Relaxed structures: P-4m2 AlInP2(100) [zincblende (110)] on F-43m InP(100)

3 cells of AlInP2(100) on 4 of InP(100), with [001] along [001]; the film is strained by +3.5% and −1.9% in the plane and −0.9% along its normal. The learned potential PET-MAD placed the film on the substrate, for up to three pairs of terminations. DFT then relaxed up to 6 Å on each side of the interface, with the rest of the substrate held and the rest of the film rigid, and the same atoms of each slab alone.

The interface (15 Al, 47 In and 62 P atoms), relaxed in r2SCAN+rVV10:
124
Lattice="4.162 4.162 0 -8.3241 8.3241 0 0 0 57.6" pbc="T T F"
P 0.004 6.188 7.283
P -4.158 10.35 7.283
In -1.606 6.25 9.105
In 1.603 6.253 9.115
In -5.768 10.412 9.105
In -2.56 10.415 9.115
P -2.086 4.17 10.516
P 2.081 4.167 10.513
P -6.248 8.332 10.516
P -2.081 8.329 10.513
In -0.003 0.025 12.012
In -0.002 4.137 12.008
In -4.165 4.187 12.012
In -4.164 8.3 12.008
P 0 2.081 13.476
P -4.162 6.243 13.476
P 0 6.243 13.476
P -4.162 10.405 13.476
In -2.081 2.081 14.948
In 2.081 2.081 14.948
In -6.243 6.243 14.948
In -2.081 6.243 14.948
P -2.081 4.162 16.419
P 2.081 4.162 16.419
P -6.243 8.324 16.419
P -2.081 8.324 16.419
In 0 0 17.891
In -4.162 4.162 17.891
In 0 4.162 17.891
In -4.162 8.324 17.891
P 0 2.081 19.362
P -4.162 6.243 19.362
P 0 6.243 19.362
P -4.162 10.405 19.362
In -2.081 2.081 20.834
In 2.081 2.081 20.834
In -6.243 6.243 20.834
In -2.081 6.243 20.834
P -2.081 4.162 22.305
P 2.081 4.162 22.305
P -6.243 8.324 22.305
P -2.081 8.324 22.305
In 0 0 23.777
In -4.162 4.162 23.777
In 0 4.162 23.777
In -4.162 8.324 23.777
P 0 2.081 25.248
P -4.162 6.243 25.248
P 0 6.243 25.248
P -4.162 10.405 25.248
In 2.043 2.19 26.683
In -2.051 10.361 26.65
In 2.07 6.187 26.794
In -2.066 6.271 26.756
P -6.282 8.348 27.953
P -2.075 4.157 28.24
P -1.999 8.383 28.21
P 2.025 4.092 28.398
In -4.249 8.726 29.389
In -3.999 11.908 29.544
In -0.159 3.692 29.843
In -4.085 4.344 29.796
P -4.493 6.731 30.914
P 0.055 1.427 31.079
In -2.815 10.234 31.869
In -0.617 7.202 32.11
P -6.319 10.085 32.132
P -0.332 4.73 32.238
P -3.182 7.635 32.437
In 2.189 4.377 32.477
Al -1.42 3.787 34.198
P -3.768 4.274 34.151
P -6.57 7.029 34.222
Al -4.205 6.631 34.35
Al -7.016 9.37 34.296
P -1.02 1.45 34.441
P -0.538 4.758 36.217
In -0.688 7.298 36.183
In -3.515 10.047 36.217
In 1.961 4.462 36.328
P -3.226 7.535 36.297
P -6.03 10.287 36.259
P -1.012 1.455 38.23
Al -1.446 3.799 38.231
P -3.786 4.229 38.23
Al -4.22 6.574 38.231
P -6.561 7.004 38.23
Al -6.995 9.348 38.231
In 2.019 4.499 40.212
P -0.506 4.75 40.212
In -0.756 7.274 40.212
P -3.281 7.525 40.212
In -3.53 10.048 40.212
P -6.056 10.3 40.212
P -1.012 1.455 42.194
Al -1.446 3.799 42.195
P -3.786 4.229 42.194
Al -4.22 6.574 42.195
P -6.561 7.004 42.194
Al -6.995 9.348 42.195
In 2.019 4.499 44.176
P -0.506 4.75 44.176
In -0.756 7.274 44.176
P -3.281 7.525 44.176
In -3.53 10.048 44.176
P -6.056 10.3 44.176
Al -1.459 3.791 46.13
Al -4.234 6.565 46.13
Al -7.009 9.34 46.13
P -1.034 1.441 46.185
P -3.808 4.216 46.185
P -6.583 6.991 46.185
P -0.486 4.759 48.091
P -3.261 7.534 48.091
P -6.036 10.309 48.091
In 2.034 4.503 48.251
In -0.741 7.278 48.251
In -3.516 10.053 48.251
Al -1.716 3.532 49.663
Al -4.491 6.307 49.663
Al -7.265 9.081 49.663
P -1.079 1.393 50.337
P -3.854 4.168 50.337
P -6.628 6.943 50.337

The strained slab of P-4m2 AlInP2(100) [zincblende (110)] alone (15 Al, 15 In and 30 P atoms), relaxed in r2SCAN+rVV10:
60
Lattice="4.162 4.162 0 -8.3241 8.3241 0 0 0 32" pbc="T T F"
P -0.619 4.612 6.904
P -3.394 7.386 6.904
P -6.169 10.161 6.905
In 1.742 4.197 7.489
In -1.033 6.972 7.489
In -3.808 9.746 7.489
P -1.012 1.441 9.006
Al -1.439 3.789 8.963
P -3.786 4.216 9.005
Al -4.213 6.564 8.963
P -6.561 6.991 9.005
Al -6.988 9.339 8.963
In 2.022 4.477 11.024
P -0.512 4.718 10.997
In -0.753 7.252 11.024
P -3.286 7.493 10.997
In -3.527 10.026 11.024
P -6.061 10.268 10.997
P -1.006 1.448 12.987
Al -1.44 3.792 12.988
P -3.78 4.223 12.987
Al -4.215 6.567 12.988
P -6.555 6.997 12.987
Al -6.989 9.341 12.988
In 2.025 4.492 14.969
P -0.501 4.743 14.97
In -0.75 7.267 14.969
P -3.275 7.518 14.97
In -3.525 10.042 14.969
P -6.05 10.293 14.97
P -1.006 1.448 16.951
Al -1.44 3.792 16.952
P -3.78 4.223 16.951
Al -4.215 6.567 16.952
P -6.555 6.997 16.951
Al -6.989 9.341 16.952
In 2.025 4.492 18.933
P -0.501 4.743 18.933
In -0.75 7.267 18.933
P -3.275 7.518 18.933
In -3.525 10.042 18.933
P -6.05 10.293 18.933
P -1.028 1.434 20.942
Al -1.454 3.784 20.887
P -3.802 4.209 20.942
Al -4.228 6.558 20.887
P -6.577 6.984 20.942
Al -7.003 9.333 20.887
P -0.481 4.752 22.849
P -3.255 7.527 22.849
P -6.03 10.302 22.849
In 2.039 4.497 23.008
In -0.735 7.271 23.008
In -3.51 10.046 23.008
Al -1.71 3.525 24.42
Al -4.485 6.3 24.42
Al -7.26 9.075 24.42
P -1.073 1.386 25.094
P -3.848 4.161 25.094
P -6.623 6.936 25.094

The interface (15 Al, 47 In and 62 P atoms), relaxed in r2SCAN+rVV10:
124
Lattice="4.162 4.162 0 -8.3241 8.3241 0 0 0 56" pbc="T T F"
In -0.001 0.005 7.296
In -4.163 4.167 7.296
P 0.001 2.387 7.503
P 0.001 5.946 7.501
P -4.161 6.549 7.503
P -4.161 10.108 7.501
In -2.08 6.242 9.056
In 2.078 6.243 9.057
In -6.242 10.404 9.056
In -2.084 10.405 9.057
P -2.088 4.161 10.544
P 2.088 4.16 10.544
P -6.25 8.323 10.544
P -2.074 8.322 10.544
In 0 0 12.008
In -4.162 4.162 12.008
In 0 4.162 12.008
In -4.162 8.324 12.008
P 0 2.081 13.479
P -4.162 6.243 13.479
P 0 6.243 13.479
P -4.162 10.405 13.479
In -2.081 2.081 14.951
In 2.081 2.081 14.951
In -6.243 6.243 14.951
In -2.081 6.243 14.951
P -2.081 4.162 16.422
P 2.081 4.162 16.422
P -6.243 8.324 16.422
P -2.081 8.324 16.422
In 0 0 17.894
In -4.162 4.162 17.894
In 0 4.162 17.894
In -4.162 8.324 17.894
P 0 2.081 19.365
P -4.162 6.243 19.365
P 0 6.243 19.365
P -4.162 10.405 19.365
In -2.081 2.081 20.837
In 2.081 2.081 20.837
In -6.243 6.243 20.837
In -2.081 6.243 20.837
P -2.081 4.162 22.308
P 2.081 4.162 22.308
P -6.243 8.324 22.308
P -2.081 8.324 22.308
In 0 0 23.78
In -4.162 4.162 23.78
In 0 4.162 23.78
In -4.162 8.324 23.78
P -4.289 6.235 25.186
P 0.126 6.2 25.247
P 0.034 2.096 25.274
P -4.246 10.43 25.3
In -2.13 6.271 26.423
In -1.944 2.187 26.841
In -2.163 10.367 26.767
In 2.025 2.146 26.875
P -1.73 8.175 27.962
P -6.207 8.343 28.226
P -2.429 4.201 28.344
P 1.716 4.301 28.449
In -0.487 5.599 29.078
In -3.874 7.922 29.228
In -4.692 5.503 30.441
P 2.624 4.512 30.461
In -7.391 8.061 30.476
In -1.942 2.884 30.702
P -3.083 9.748 30.889
P -0.26 7.148 31.031
Al 1.626 3.347 32.511
P -6.343 9.302 32.503
P -0.691 3.833 32.649
P -3.606 6.464 32.711
Al -3.994 8.82 32.796
Al -1.282 6.132 32.872
In -1.866 2.612 34.615
P 2.51 4.244 34.569
In -7.439 8.228 34.58
In -4.719 5.398 34.68
P -3.067 9.852 34.717
P -0.222 7.06 34.751
Al 1.553 3.317 36.639
P -0.788 3.748 36.639
Al -1.222 6.092 36.639
P -3.563 6.523 36.639
Al -3.997 8.867 36.639
P -6.337 9.297 36.639
In -1.92 2.63 38.62
P 2.492 4.269 38.621
In -4.694 5.405 38.62
P -0.283 7.043 38.621
In -7.469 8.18 38.62
P -3.057 9.818 38.621
Al 1.553 3.317 40.603
P -0.788 3.748 40.602
Al -1.222 6.092 40.603
P -3.563 6.523 40.602
Al -3.997 8.867 40.603
P -6.337 9.297 40.602
In -1.92 2.63 42.584
P 2.492 4.269 42.585
In -4.694 5.405 42.584
P -0.283 7.043 42.585
In -7.469 8.18 42.584
P -3.057 9.818 42.585
Al 1.539 3.309 44.538
Al -1.236 6.084 44.538
Al -4.011 8.858 44.538
P -0.81 3.734 44.593
P -3.585 6.509 44.593
P -6.359 9.284 44.593
P 2.512 4.278 46.5
P -0.263 7.052 46.5
P -3.038 9.827 46.5
In -1.905 2.635 46.66
In -4.679 5.409 46.66
In -7.454 8.184 46.66
Al 1.282 3.05 48.071
Al -1.493 5.825 48.071
Al -4.267 8.6 48.071
P -0.856 3.686 48.745
P -3.63 6.461 48.745
P -6.405 9.236 48.745

The interface (15 Al, 47 In and 62 P atoms), relaxed in r2SCAN+rVV10:
124
Lattice="4.162 4.162 0 -8.3241 8.3241 0 0 0 56" pbc="T T F"
P 0.004 6.188 6.576
P -4.158 10.35 6.576
In -1.606 6.25 8.399
In 1.603 6.253 8.409
In -5.768 10.412 8.399
In -2.56 10.415 8.409
P -2.086 4.17 9.81
P 2.081 4.167 9.807
P -6.248 8.332 9.81
P -2.081 8.329 9.807
In -0.003 0.025 11.305
In -0.002 4.137 11.301
In -4.165 4.187 11.305
In -4.164 8.3 11.301
P 0 2.081 12.77
P -4.162 6.243 12.77
P 0 6.243 12.77
P -4.162 10.405 12.77
In -2.081 2.081 14.241
In 2.081 2.081 14.241
In -6.243 6.243 14.241
In -2.081 6.243 14.241
P -2.081 4.162 15.712
P 2.081 4.162 15.712
P -6.243 8.324 15.712
P -2.081 8.324 15.712
In 0 0 17.184
In -4.162 4.162 17.184
In 0 4.162 17.184
In -4.162 8.324 17.184
P 0 2.081 18.656
P -4.162 6.243 18.656
P 0 6.243 18.656
P -4.162 10.405 18.656
In -2.081 2.081 20.127
In 2.081 2.081 20.127
In -6.243 6.243 20.127
In -2.081 6.243 20.127
P -2.081 4.162 21.599
P 2.081 4.162 21.599
P -6.243 8.324 21.599
P -2.081 8.324 21.599
In 0 0 23.07
In -4.162 4.162 23.07
In 0 4.162 23.07
In -4.162 8.324 23.07
P 0 2.081 24.542
P -4.162 6.243 24.542
P 0 6.243 24.542
P -4.162 10.405 24.542
In -2.093 6.263 25.922
In 2.111 6.109 25.991
In -6.26 6.3 26.028
In 2.079 2.182 26.116
P -2.018 4.128 27.265
P -2.271 8.28 27.422
P -6.187 8.37 27.549
P 2.058 4.261 27.718
In -4.193 4.218 28.46
In -0.253 4.519 29.038
In -4.211 7.926 29.131
In -8.169 8.356 29.153
P -3.816 5.72 30.306
P -0.1 2.388 30.362
P -0.415 6.272 31.098
P -3.573 8.931 31.407
Al -4.249 11.169 31.434
Al -1.182 8.642 31.52
P 1.638 3.258 31.576
Al 1.881 5.779 31.637
In -1.858 5.119 33.141
In -4.793 7.734 33.347
P -7.358 8.011 33.403
P -4.426 5.229 33.567
In 0.783 2.202 33.704
P -1.693 2.595 33.654
P -0.911 6.124 35.365
P -3.665 8.885 35.385
Al -4.029 11.238 35.446
P 1.974 3.424 35.531
Al 1.42 5.755 35.508
Al -1.294 8.471 35.486
In 0.791 2.254 37.441
P -1.734 2.505 37.441
In -1.984 5.028 37.441
P -4.509 5.28 37.441
In -4.758 7.803 37.441
P -7.283 8.054 37.441
P 1.923 3.372 39.423
Al 1.488 5.716 39.424
P -0.852 6.146 39.423
Al -1.286 8.49 39.424
P -3.627 8.921 39.423
Al -4.061 11.265 39.424
In 0.791 2.254 41.405
P -1.734 2.505 41.405
In -1.984 5.028 41.405
P -4.509 5.28 41.405
In -4.758 7.803 41.405
P -7.283 8.054 41.405
P 1.923 3.372 43.387
Al 1.488 5.716 43.388
P -0.852 6.146 43.387
Al -1.286 8.49 43.388
P -3.627 8.921 43.387
Al -4.061 11.265 43.388
In 0.785 2.234 45.335
In -1.99 5.009 45.335
In -4.764 7.784 45.335
P -1.751 2.472 45.382
P -4.526 5.247 45.382
P -7.301 8.022 45.382
P 1.909 3.349 47.365
Al 1.477 5.692 47.41
P -0.866 6.124 47.365
Al -1.298 8.466 47.41
P -3.64 8.899 47.365
Al -4.073 11.241 47.41
In 0.494 1.943 48.87
In -2.28 4.717 48.87
In -5.055 7.492 48.87
P -1.859 2.362 49.468
P -4.633 5.137 49.468
P -7.408 7.912 49.468

The strained slab of P-4m2 AlInP2(100) [zincblende (110)] alone (15 Al, 15 In and 30 P atoms), relaxed in r2SCAN+rVV10:
60
Lattice="4.162 4.162 0 -8.3241 8.3241 0 0 0 32" pbc="T T F"
P 1.838 3.35 6.885
P -0.937 6.125 6.885
P -3.712 8.9 6.885
Al 1.199 5.486 7.577
Al -1.576 8.261 7.577
Al -4.35 11.035 7.577
In 0.791 2.304 8.979
In -1.983 5.079 8.979
In -4.758 7.854 8.979
P -1.73 2.557 9.143
P -4.505 5.332 9.143
P -7.28 8.107 9.143
P 1.883 3.397 11.052
Al 1.462 5.751 11.112
P -0.892 6.172 11.052
Al -1.313 8.525 11.112
P -3.667 8.947 11.052
Al -4.087 11.3 11.112
In 0.776 2.293 13.066
P -1.749 2.544 13.067
In -1.999 5.068 13.066
P -4.524 5.319 13.067
In -4.774 7.843 13.066
P -7.299 8.094 13.067
P 1.907 3.411 15.049
Al 1.473 5.755 15.049
P -0.867 6.186 15.049
Al -1.301 8.53 15.049
P -3.642 8.96 15.049
Al -4.076 11.304 15.049
In 0.776 2.293 17.03
P -1.749 2.544 17.031
In -1.999 5.068 17.03
P -4.524 5.319 17.031
In -4.774 7.843 17.03
P -7.299 8.094 17.031
P 1.907 3.411 19.012
Al 1.473 5.755 19.013
P -0.867 6.186 19.012
Al -1.301 8.53 19.013
P -3.642 8.96 19.012
Al -4.076 11.304 19.013
In 0.77 2.274 20.96
P -1.766 2.512 21.008
In -2.005 5.048 20.96
P -4.541 5.287 21.008
In -4.78 7.823 20.96
P -7.316 8.061 21.008
P 1.894 3.389 22.99
Al 1.462 5.731 23.035
P -0.881 6.163 22.99
Al -1.313 8.506 23.035
P -3.656 8.938 22.99
Al -4.088 11.28 23.035
In 0.479 1.982 24.496
In -2.295 4.757 24.496
In -5.07 7.532 24.496
P -1.874 2.402 25.093
P -4.649 5.177 25.093
P -7.423 7.951 25.093
